Relaxed structures: P-3m1 HfTe2(0001) on Pm-3m ThRh3(111)

9 cells of HfTe2(0001) on 4 of ThRh3(111), with [2-1-10] along [10-1]; the film is strained by −2.6% and −2.6% in the plane and +2.1% along its normal. The learned potential PET-MAD placed the film on the substrate, for up to three pairs of terminations. DFT then relaxed up to 6 Å on each side of the interface, with the rest of the substrate held and the rest of the film rigid, and the same atoms of each slab alone.

The interface (18 Hf, 60 Rh, 36 Te and 20 Th atoms), relaxed in r2SCAN+rVV10:
134
Lattice="11.582 0 0 -5.791 10.0303 0 0 0 35.84" pbc="T T F"
Th -0.001 3.34 6.682
Th 5.79 3.34 6.682
Th -2.897 8.356 6.682
Th 2.894 8.356 6.682
Rh 1.489 0.862 6.852
Rh 4.31 0.85 6.852
Rh 7.28 0.862 6.852
Rh 10.101 0.85 6.852
Rh 2.897 3.297 6.854
Rh 8.688 3.297 6.854
Rh -1.406 5.878 6.852
Rh 1.415 5.865 6.852
Rh 4.385 5.878 6.852
Rh 7.206 5.865 6.852
Rh 0.001 8.312 6.854
Rh 5.792 8.312 6.854
Th 0.001 -0.001 9.099
Th 5.792 -0.001 9.099
Rh -1.429 2.52 9.111
Rh 1.427 2.519 9.114
Rh 4.362 2.52 9.111
Rh 7.218 2.519 9.114
Th -2.894 5.015 9.099
Rh -0.001 4.989 9.118
Th 2.897 5.015 9.099
Rh 5.79 4.989 9.118
Rh -4.325 7.535 9.111
Rh -1.469 7.534 9.114
Rh 1.466 7.535 9.111
Rh 4.322 7.534 9.114
Rh -2.896 10.005 9.118
Rh 2.895 10.005 9.118
Rh 0 1.672 11.45
Th 2.896 1.672 11.45
Rh 5.791 1.672 11.45
Th 8.687 1.672 11.45
Rh -1.448 4.179 11.45
Rh 1.448 4.179 11.45
Rh 4.343 4.179 11.45
Rh 7.239 4.179 11.45
Rh -2.895 6.687 11.45
Th 0 6.687 11.45
Rh 2.896 6.687 11.45
Th 5.791 6.687 11.45
Rh -4.343 9.194 11.45
Rh -1.448 9.194 11.45
Rh 1.448 9.194 11.45
Rh 4.343 9.194 11.45
Rh 1.446 0.839 13.785
Rh 4.358 0.828 13.791
Rh 7.237 0.843 13.785
Rh 10.142 0.833 13.792
Th 0.009 3.34 13.833
Rh 2.893 3.344 13.785
Th 5.78 3.341 13.839
Rh 8.682 3.326 13.802
Rh 1.456 5.847 13.793
Rh -1.434 5.865 13.803
Rh 4.343 5.851 13.788
Rh 7.235 5.854 13.81
Th -2.898 8.37 13.84
Rh -0.005 8.358 13.785
Th 2.892 8.36 13.811
Rh 5.791 8.358 13.788
Th -2.872 5.003 16.045
Rh 2.91 0.036 16.136
Rh 7.316 2.448 16.143
Rh 10.089 2.446 16.145
Rh 1.504 2.475 16.123
Rh 4.316 2.475 16.135
Th 2.911 4.999 16.123
Rh 0.034 5.09 16.145
Rh 5.789 5.099 16.146
Rh -1.355 7.489 16.145
Rh 1.466 7.522 16.104
Rh 4.343 7.523 16.104
Rh 7.168 7.485 16.147
Th -5.771 10.028 16.122
Th 0.009 10.029 16.124
Rh 2.906 10.018 16.103
Te 2.918 8.358 18.339
Te 2.897 1.687 18.502
Te -1.027 1.825 18.704
Te 6.836 1.824 18.702
Te 0.811 5.014 18.705
Te 5.003 5.011 18.705
Te -4.721 8.228 18.704
Te -1.046 8.231 18.702
Te -2.889 5.026 19.127
Hf 2.905 6.138 20.353
Hf 0.985 9.476 20.351
Hf 4.836 9.482 20.354
Hf 1.047 2.753 20.48
Hf 4.764 2.76 20.475
Hf -2.891 9.563 20.471
Hf 8.709 2.731 20.717
Hf -0.895 6.159 20.72
Hf 6.71 6.17 20.722
Te 0.927 0.533 22.221
Te 4.902 0.527 22.204
Te 2.909 3.968 22.222
Te 8.701 0.432 22.253
Te 1.093 7.315 22.253
Te 4.717 7.321 22.255
Te -0.863 3.855 22.369
Te 6.679 3.854 22.361
Te -2.882 7.357 22.36
Te -0.944 1.676 25.54
Te 2.917 1.676 25.54
Te 6.778 1.676 25.54
Te -2.874 5.02 25.54
Te 0.987 5.02 25.54
Te 4.847 5.02 25.54
Te -4.804 8.363 25.54
Te -0.944 8.363 25.54
Te 2.917 8.363 25.54
Hf 0.987 2.782 27.335
Hf 4.848 2.782 27.335
Hf 8.709 2.782 27.335
Hf -0.943 6.126 27.335
Hf 2.918 6.126 27.335
Hf 6.778 6.126 27.335
Hf -2.873 9.469 27.335
Hf 0.987 9.469 27.335
Hf 4.848 9.469 27.335
Te 0.989 0.562 29.131
Te 4.85 0.562 29.131
Te 8.711 0.562 29.131
Te -0.941 3.905 29.131
Te 2.919 3.905 29.131
Te 6.78 3.905 29.131
Te -2.871 7.248 29.131
Te 0.989 7.248 29.131
Te 4.85 7.248 29.131

The strained slab of P-3m1 HfTe2(0001) alone (18 Hf and 36 Te atoms), relaxed in r2SCAN+rVV10:
54
Lattice="11.582 0 0 -5.791 10.0303 0 0 0 24" pbc="T T F"
Te -0.96 1.689 6.751
Te 2.901 1.689 6.75
Te 6.761 1.689 6.751
Te -2.89 5.032 6.751
Te 0.97 5.033 6.751
Te 4.831 5.032 6.751
Te -4.82 8.376 6.751
Te -0.96 8.376 6.751
Te 2.9 8.375 6.751
Hf 0.972 2.8 8.546
Hf 4.832 2.801 8.546
Hf 8.693 2.801 8.547
Hf -0.958 6.144 8.547
Hf 2.902 6.144 8.547
Hf 6.763 6.145 8.547
Hf -2.888 9.488 8.546
Hf 0.972 9.488 8.547
Hf 4.833 9.487 8.546
Te 0.971 0.575 10.342
Te 4.832 0.575 10.342
Te 8.692 0.575 10.343
Te -0.959 3.918 10.341
Te 2.902 3.919 10.342
Te 6.762 3.919 10.341
Te -2.89 7.262 10.341
Te 0.971 7.262 10.343
Te 4.832 7.262 10.343
Te -0.947 1.691 13.658
Te 2.914 1.691 13.658
Te 6.774 1.691 13.658
Te -2.877 5.035 13.658
Te 0.983 5.035 13.658
Te 4.844 5.035 13.658
Te -4.808 8.378 13.658
Te -0.947 8.378 13.658
Te 2.914 8.378 13.658
Hf 0.984 2.798 15.453
Hf 4.845 2.798 15.453
Hf 8.706 2.798 15.453
Hf -0.946 6.141 15.453
Hf 2.915 6.141 15.453
Hf 6.775 6.141 15.453
Hf -2.876 9.485 15.453
Hf 0.984 9.485 15.453
Hf 4.845 9.485 15.453
Te 0.986 0.577 17.25
Te 4.847 0.577 17.25
Te 8.707 0.577 17.25
Te -0.944 3.92 17.25
Te 2.916 3.92 17.25
Te 6.777 3.92 17.25
Te -2.875 7.264 17.25
Te 0.986 7.264 17.25
Te 4.847 7.264 17.25
